Relaxed point defects in CsDy5S8 (C2/m)

Each is one defect in a periodic cell, named by the atoms that it adds and removes. Nearby atoms may have rearranged, and its site needn't be the most stable one. Unless it was free, the lattice is the bulk crystal's, which may come from another functional.

One Dy vacancy (Cs4Dy19S32, charge -3), relaxed in r2SCAN+rVV10:
55
Lattice="-10.1297 -5.9594 -0.104 -7.793 1.9865 -9.3866 2.3367 -7.9458 -9.2826" pbc="T T T"
S -8.931 -7.997 -18.64
S -14.762 -9.788 -15.96
S -10.903 -7.928 -15.444
S -7.884 -5.962 -15.416
Dy -13.481 -8.067 -14.618
Dy -6.521 -7.892 -14.055
Dy -6.519 -4.032 -14.057
Dy -9.929 -9.956 -13.585
Dy -9.895 -5.978 -13.574
S -15.513 -7.933 -12.758
S -5.385 -9.941 -12.653
S -12.419 -9.788 -12.653
S -12.465 -5.929 -12.736
S -2.29 -8.106 -12.532
S -5.572 -5.953 -12.487
S -8.718 -11.925 -12.274
S -8.746 -7.96 -12.299
S -8.759 -3.966 -12.3
Dy -3.318 -5.965 -11.082
Dy -13.458 -7.942 -10.932
Dy -13.434 -3.982 -10.949
Dy -3.339 -9.958 -10.819
Cs -7.487 -5.959 -9.511
S -14.456 -5.937 -9.485
S -14.48 -2.031 -9.49
S -4.296 -7.925 -9.421
Cs -17.609 -3.972 -9.375
S -11.247 -3.957 -9.392
S -4.311 -4.002 -9.424
Cs -8.06 -9.905 -9.295
S -11.262 -7.915 -9.35
S -1.12 -5.935 -9.343
Cs -8.082 -1.998 -9.277
Dy -2.095 -7.923 -7.902
Dy -12.278 -5.898 -7.9
Dy -2.145 -3.982 -7.872
Dy -12.324 -2.04 -7.879
S -6.955 -0.128 -6.561
S -6.833 -7.937 -6.476
S -6.834 -3.981 -6.48
S -10.182 -5.979 -6.115
S -3.105 -5.967 -6.061
S -13.198 -3.989 -6.11
S -10.207 -1.971 -6.113
S -3.108 -1.991 -6.052
S -0.096 -3.982 -6.01
Dy -5.66 -5.962 -5.194
Dy -5.689 -1.867 -5.23
Dy -8.954 -7.96 -4.757
Dy -8.956 -3.952 -4.772
Dy -12.289 -5.917 -4.301
Dy -2.106 -3.967 -4.195
S -7.724 -5.951 -3.375
S -4.673 -4.002 -3.349
S -0.934 -1.977 -2.91

One Dy vacancy (Cs4Dy19S32, charge -1), relaxed in r2SCAN+rVV10:
55
Lattice="-10.1297 -5.9594 -0.104 -7.793 1.9865 -9.3866 2.3367 -7.9458 -9.2826" pbc="T T T"
S -14.616 -9.998 -15.818
S -7.929 -5.892 -15.503
S -10.889 -7.892 -15.447
Dy -13.456 -7.973 -14.623
Dy -3.327 -5.981 -14.183
Dy -6.633 -7.886 -14.114
Dy -6.58 -4.048 -13.971
Dy -9.909 -9.913 -13.593
Dy -9.899 -5.948 -13.616
S -12.426 -9.809 -12.831
S -5.439 -9.929 -12.732
S -2.34 -8.091 -12.664
S -15.471 -7.981 -12.688
S -12.463 -5.964 -12.749
S -5.47 -6.016 -12.636
S -8.747 -11.908 -12.262
S -8.73 -7.929 -12.326
S -8.752 -3.98 -12.256
Dy -13.296 -8.041 -10.974
Dy -13.438 -4.003 -10.944
Dy -3.476 -9.848 -10.829
Cs -7.25 -5.977 -9.591
S -1.981 -5.615 -9.639
S -14.378 -6.078 -9.511
S -3.761 -4.494 -9.497
Cs -17.533 -4.026 -9.502
S -14.502 -2.053 -9.518
Cs -7.682 -9.913 -9.382
S -11.132 -7.872 -9.366
S -11.265 -3.896 -9.386
S -1.235 -9.819 -9.29
S -4.596 -8.217 -9.196
Cs -8.222 -1.963 -9.237
Dy -12.348 -1.913 -7.953
Dy -2.402 -7.844 -7.94
Dy -12.199 -5.884 -7.932
Dy -1.929 -3.798 -7.693
S -6.843 -3.982 -6.535
S -6.798 0.044 -6.469
S -6.907 -7.928 -6.428
S -10.228 -1.994 -6.169
S -10.213 -6.014 -6.062
S -13.26 -3.975 -6.12
S -3.091 -1.985 -6.052
S -3.102 -5.891 -6.023
S -0.005 -4.001 -5.928
Dy -5.675 -5.949 -5.202
Dy -5.67 -1.967 -5.207
Dy -8.984 -3.968 -4.791
Dy -8.933 -7.957 -4.636
Dy -12.279 -5.954 -4.255
Dy -2.139 -3.988 -4.122
S -7.719 -5.915 -3.361
S -4.707 -3.994 -3.352
S -0.965 -1.995 -2.853

One Dy vacancy (Cs4Dy19S32, charge +1), relaxed in r2SCAN+rVV10:
55
Lattice="-10.1297 -5.9594 -0.104 -7.793 1.9865 -9.3866 2.3367 -7.9458 -9.2826" pbc="T T T"
S -14.597 -9.998 -15.803
S -10.874 -7.911 -15.45
S -7.871 -5.904 -15.408
Dy -13.453 -7.984 -14.608
Dy -3.319 -5.966 -14.167
Dy -6.58 -7.901 -14.006
Dy -6.549 -4.02 -13.932
Dy -9.883 -9.942 -13.563
Dy -9.886 -5.94 -13.496
S -12.414 -9.807 -12.769
S -15.484 -7.91 -12.753
S -2.262 -8.08 -12.676
S -12.465 -5.949 -12.732
S -5.358 -9.929 -12.649
S -5.449 -5.98 -12.574
S -8.729 -7.948 -12.282
S -8.719 -11.919 -12.239
S -8.725 -3.958 -12.233
Dy -13.396 -7.995 -11.009
Dy -13.469 -3.985 -10.951
Dy -3.225 -9.907 -10.929
S -3.08 -5.961 -9.94
Cs -7.547 -9.93 -9.454
S -14.412 -6.042 -9.505
Cs -17.507 -4.019 -9.497
S -11.241 -8.028 -9.381
S -4.21 -7.627 -9.382
Cs -7.818 -5.942 -9.413
S -4.214 -4.31 -9.36
S -11.257 -3.958 -9.419
S -1.114 -9.857 -9.262
Cs -8.07 -1.926 -9.261
Dy -12.217 -5.94 -7.954
Dy -12.254 -2.006 -7.932
Dy -2.128 -8.048 -7.685
Dy -2.105 -3.879 -7.694
S -6.801 -7.946 -6.529
S -6.827 -3.971 -6.515
S -6.801 0.065 -6.428
S -10.175 -5.96 -6.135
S -13.238 -3.982 -6.133
S -10.19 -1.973 -6.12
S -3.078 -2.026 -6.079
S -3.059 -5.957 -6.044
S -0.044 -4.048 -6.029
Dy -5.653 -5.958 -5.228
Dy -5.661 -1.953 -5.234
Dy -8.931 -7.956 -4.796
Dy -8.935 -3.955 -4.759
Dy -12.205 -5.942 -4.287
Dy -2.079 -3.979 -4.134
S -7.697 -5.962 -3.412
S -4.659 -3.983 -3.352
S -0.887 -1.987 -2.924
S -6.633 -3.892 -0.135

One Dy vacancy (Cs4Dy19S32, charge +3), loosely relaxed in r2SCAN+rVV10:
55
Lattice="-10.1297 -5.9594 -0.104 -7.793 1.9865 -9.3866 2.3367 -7.9458 -9.2826" pbc="T T T"
S -14.604 -10.038 -15.75
S -10.839 -7.933 -15.411
S -7.804 -5.939 -15.327
Dy -13.439 -7.971 -14.609
Dy -3.166 -5.965 -14.273
Dy -6.615 -8.044 -14.025
Dy -6.588 -3.896 -13.995
Dy -9.873 -9.959 -13.504
Dy -9.86 -5.95 -13.445
S -12.422 -9.819 -12.769
S -15.479 -7.915 -12.763
S -2.265 -8.049 -12.671
S -12.447 -5.948 -12.736
S -5.333 -9.931 -12.621
S -8.676 -7.951 -12.255
S -8.69 -11.922 -12.212
S -5.304 -5.974 -12.232
S -8.666 -3.96 -12.239
Dy -13.392 -7.94 -11.024
Dy -3.181 -9.936 -10.93
Dy -13.465 -3.977 -10.941
S -3.85 -5.958 -10.734
Cs -7.477 -9.93 -9.459
S -4.273 -7.597 -9.517
S -14.412 -6.029 -9.486
S -4.328 -4.335 -9.521
Cs -17.522 -4.017 -9.513
S -11.271 -8.03 -9.374
S -11.242 -3.971 -9.421
Cs -7.941 -1.936 -9.285
S -1.087 -9.834 -9.248
Cs -8.065 -5.953 -9.234
Dy -12.222 -5.929 -7.942
Dy -12.207 -2.007 -7.946
Dy -2.159 -3.804 -7.654
Dy -2.086 -8.115 -7.606
S -6.779 -7.948 -6.521
S -6.8 -3.974 -6.499
S -6.82 0.112 -6.364
S -3.01 -5.968 -6.102
S -10.175 -5.948 -6.115
S -13.174 -3.962 -6.126
S -10.17 -2 -6.087
S -0.057 -4.028 -6.045
S -3.074 -2.007 -6.041
Dy -5.619 -5.963 -5.233
Dy -5.665 -1.957 -5.222
Dy -8.913 -7.927 -4.789
Dy -8.903 -3.987 -4.722
Dy -12.178 -5.944 -4.24
Dy -2.075 -3.966 -4.089
S -7.666 -5.977 -3.408
S -4.648 -3.986 -3.357
S -0.864 -1.993 -2.905
S -6.594 -3.883 -0.11

One Dy vacancy (Cs4Dy19S32, charge -2, atomic moments summing to 0.6 μB), relaxed in r2SCAN+rVV10:
55
Lattice="-10.1297 -5.9594 -0.104 -7.793 1.9865 -9.3866 2.3367 -7.9458 -9.2826" pbc="T T T"
S -8.902 -7.972 -18.656
S -14.739 -9.848 -15.964
S -10.892 -7.933 -15.45
S -7.881 -5.998 -15.384
Dy -13.473 -8.084 -14.631
Dy -6.529 -4.036 -14.072
Dy -6.597 -7.884 -13.896
Dy -9.95 -9.943 -13.598
Dy -9.922 -5.962 -13.579
S -15.511 -7.947 -12.771
S -12.416 -9.782 -12.655
S -12.483 -5.929 -12.746
S -5.384 -9.954 -12.625
S -2.31 -8.087 -12.581
S -5.539 -5.942 -12.493
S -8.723 -11.907 -12.292
S -8.787 -7.957 -12.271
S -8.756 -3.966 -12.317
Dy -3.291 -5.955 -11.062
Dy -13.471 -7.933 -10.932
Dy -13.437 -3.978 -10.949
Dy -3.323 -9.938 -10.808
Cs -7.475 -5.972 -9.498
S -14.457 -5.926 -9.464
Cs -17.645 -3.951 -9.477
S -14.455 -2.017 -9.488
S -11.258 -7.915 -9.368
S -4.272 -7.912 -9.414
S -4.307 -4.002 -9.426
S -11.233 -3.946 -9.415
Cs -8.044 -2.025 -9.398
Cs -8.048 -9.912 -9.287
S -1.098 -5.935 -9.348
Dy -2.072 -7.911 -7.891
Dy -12.238 -5.899 -7.928
Dy -2.134 -3.98 -7.883
Dy -12.285 -2.01 -7.912
S -7.061 -0.168 -6.57
S -6.828 -7.954 -6.486
S -6.827 -3.96 -6.482
S -10.175 -5.974 -6.115
S -3.103 -5.96 -6.061
S -13.151 -3.954 -6.124
S -3.111 -1.979 -6.064
S -10.147 -1.945 -6.131
S -0.084 -3.985 -6.022
Dy -5.66 -5.976 -5.208
Dy -5.658 -1.936 -5.175
Dy -8.945 -7.967 -4.765
Dy -8.953 -3.961 -4.761
Dy -12.278 -5.924 -4.302
Dy -2.101 -3.965 -4.21
S -7.719 -5.95 -3.383
S -4.675 -3.989 -3.365
S -0.933 -1.975 -2.92

One Dy vacancy (Cs4Dy19S32, atomic moments summing to 0.6 μB), loosely relaxed in r2SCAN+rVV10:
55
Lattice="-10.1297 -5.9594 -0.104 -7.793 1.9865 -9.3866 2.3367 -7.9458 -9.2826" pbc="T T T"
S -14.605 -10.005 -15.817
S -10.894 -7.894 -15.455
S -7.907 -5.907 -15.457
Dy -13.466 -7.981 -14.609
Dy -3.305 -5.971 -14.175
Dy -6.611 -7.905 -14.056
Dy -6.564 -4.036 -13.959
Dy -9.898 -9.926 -13.569
Dy -9.891 -5.945 -13.542
S -12.422 -9.799 -12.8
S -5.378 -9.932 -12.685
S -2.303 -8.088 -12.666
S -15.487 -7.946 -12.719
S -12.468 -5.952 -12.738
S -5.444 -6.003 -12.603
S -8.727 -7.939 -12.291
S -8.739 -11.918 -12.242
S -8.732 -3.967 -12.242
Dy -13.359 -8.011 -10.984
Dy -3.321 -9.878 -10.865
Dy -13.439 -3.991 -10.939
S -2.638 -5.71 -9.749
S -14.396 -6.052 -9.502
Cs -7.441 -5.95 -9.539
Cs -17.522 -4.04 -9.514
Cs -7.589 -9.929 -9.438
S -11.176 -7.982 -9.388
S -11.243 -3.925 -9.398
S -1.145 -9.814 -9.264
S -4.452 -8.014 -9.287
S -4.098 -4.305 -9.348
Cs -8.148 -1.952 -9.242
Dy -12.185 -5.93 -7.96
Dy -12.299 -1.953 -7.957
Dy -2.277 -7.946 -7.792
Dy -2.011 -3.875 -7.716
S -6.85 -7.945 -6.503
S -6.843 -3.974 -6.537
S -6.802 0.058 -6.441
S -10.196 -5.983 -6.091
S -13.23 -3.973 -6.136
S -10.22 -1.988 -6.149
S -3.068 -2.017 -6.076
S -3.08 -5.93 -6.017
S -0.022 -4.022 -5.982
Dy -5.672 -5.953 -5.227
Dy -5.653 -1.965 -5.234
Dy -8.954 -3.956 -4.771
Dy -8.917 -7.953 -4.725
Dy -12.248 -5.952 -4.272
Dy -2.111 -3.986 -4.132
S -7.7 -5.934 -3.381
S -4.687 -3.992 -3.357
S -0.917 -1.992 -2.897
S -6.68 -3.962 -0.136

One Dy vacancy (Cs4Dy19S32, charge +2, atomic moments summing to 0.7 μB), loosely relaxed in r2SCAN+rVV10:
55
Lattice="-10.1297 -5.9594 -0.104 -7.793 1.9865 -9.3866 2.3367 -7.9458 -9.2826" pbc="T T T"
S -14.598 -10.019 -15.781
S -10.871 -7.922 -15.439
S -7.872 -5.916 -15.393
Dy -13.453 -7.983 -14.6
Dy -3.286 -5.969 -14.153
Dy -6.588 -7.933 -14.013
Dy -6.555 -3.999 -13.94
Dy -9.873 -9.949 -13.53
Dy -9.888 -5.939 -13.486
S -12.407 -9.81 -12.756
S -2.259 -8.08 -12.66
S -15.482 -7.917 -12.74
S -12.468 -5.938 -12.734
S -5.343 -9.924 -12.632
S -5.453 -5.984 -12.568
S -8.713 -7.937 -12.268
S -8.7 -11.922 -12.212
S -8.715 -3.96 -12.226
Dy -13.362 -7.959 -11.018
Dy -3.189 -9.945 -10.928
Dy -13.467 -3.978 -10.934
S -3.096 -5.962 -9.971
Cs -7.529 -9.931 -9.455
S -14.42 -6.044 -9.499
Cs -17.51 -4.015 -9.508
S -11.224 -8.018 -9.376
S -4.209 -7.603 -9.449
S -4.21 -4.332 -9.42
S -11.251 -3.964 -9.407
S -1.091 -9.848 -9.257
Cs -7.969 -5.943 -9.326
Cs -8.061 -1.92 -9.252
Dy -12.228 -5.937 -7.943
Dy -12.257 -1.996 -7.946
Dy -2.125 -8.069 -7.671
Dy -2.102 -3.843 -7.678
S -6.796 -7.953 -6.536
S -6.827 -3.966 -6.528
S -6.797 0.08 -6.409
S -10.177 -5.957 -6.125
S -3.047 -5.955 -6.081
S -13.231 -3.972 -6.122
S -10.203 -1.979 -6.118
S -3.075 -2.016 -6.064
S -0.046 -4.037 -6.021
Dy -5.646 -5.954 -5.25
Dy -5.662 -1.96 -5.232
Dy -8.912 -7.945 -4.781
Dy -8.931 -3.954 -4.747
Dy -12.193 -5.937 -4.259
Dy -2.078 -3.977 -4.118
S -7.676 -5.953 -3.413
S -4.657 -3.992 -3.359
S -0.879 -1.991 -2.914
S -6.65 -3.886 -0.126
